Relaxed structures: In0.4375Ga0.5625As/In0.5Ga0.5As0.125P0.875 on GaAs(001)

Each layer is strained to the substrate's lattice, and an alloy is one quasirandom cell.

A superlattice of the two layers (As27Ga24In24P21), relaxed in r2SCAN:
96
Lattice="7.9917 0 0 0 7.9917 0 0 0 35.2304" pbc="T T T"
Ga 3.999 4.03 0.847
In 7.966 4.032 0.813
Ga 3.99 7.951 0.879
In 7.981 7.954 0.851
As 2.082 4.081 2.309
As 5.889 4.017 2.371
As 2.076 7.906 2.362
As 5.901 7.976 2.403
Ga 5.934 2.016 3.785
Ga 2.043 5.972 3.811
Ga 5.946 5.981 3.809
In 2.033 2.019 3.855
As 7.987 5.916 5.152
As 7.858 2.092 5.262
As 3.999 5.991 5.278
As 4.112 1.994 5.389
Ga 4.025 4.028 6.727
Ga 7.939 4.041 6.711
Ga 4.038 7.953 6.735
In 7.949 7.964 6.741
As 1.995 4 8.061
As 2.107 0.007 8.168
As 5.971 4.103 8.188
As 5.882 7.893 8.296
In 2.075 2.035 9.753
In 5.936 2.033 9.759
In 2.059 5.968 9.751
Ga 5.934 5.968 9.753
As 7.886 5.978 11.154
As 0.011 2.015 11.275
As 4.104 5.97 11.37
As 4.005 2.017 11.493
Ga 4.044 7.954 12.824
In 7.947 7.954 12.806
Ga 4.037 4.03 12.86
In 7.951 4.036 12.856
As 2.102 4.109 14.304
As 2.092 7.877 14.252
As 5.904 0.009 14.402
As 5.887 3.988 14.432
In 2.046 1.978 15.765
Ga 2.06 6.014 15.794
Ga 5.944 6.001 15.803
Ga 5.928 1.992 15.851
As 0.008 5.988 17.11
As 7.917 2.021 17.23
As 4.002 6.062 17.276
As 4.053 1.923 17.394
In 0.017 4.047 18.835
Ga 4.041 7.949 18.806
In 7.962 7.958 18.783
In 3.992 4.032 18.891
P 5.898 7.962 20.226
As 2.102 7.898 20.276
P 6.017 4.006 20.36
P 1.988 4.098 20.421
In 5.963 1.949 21.792
In 2.02 1.997 21.818
Ga 2.034 5.997 21.812
In 5.965 6.026 21.833
P 0.116 6.095 23.182
P 7.983 1.887 23.293
P 3.885 5.99 23.286
P 3.997 2.003 23.374
In 0.034 4.025 24.645
Ga 3.959 4.016 24.639
Ga 0.045 7.951 24.629
Ga 3.962 7.972 24.622
P 5.992 7.894 25.878
P 2.01 0.003 25.991
P 5.879 4.094 25.985
P 2.113 3.982 26.1
Ga 2.069 6.025 27.33
Ga 5.915 6.027 27.309
Ga 2.04 1.956 27.377
In 5.973 1.968 27.363
As 7.983 5.986 28.616
P 0.117 2.011 28.726
P 3.998 6.098 28.708
P 3.897 1.891 28.818
In 0.006 0.006 30.232
In 3.959 4.028 30.181
Ga 3.993 7.957 30.17
In 0.057 3.999 30.274
P 5.867 0.012 31.577
P 5.967 3.972 31.671
As 2.124 7.884 31.731
P 2.049 4.104 31.825
In 5.936 6.014 33.121
In 2.064 2.013 33.23
In 5.904 1.966 33.176
Ga 2.062 5.975 33.247
P 0.066 6.012 34.489
P 7.965 1.979 34.604
P 3.945 5.996 34.712
P 4.001 1.989 34.849
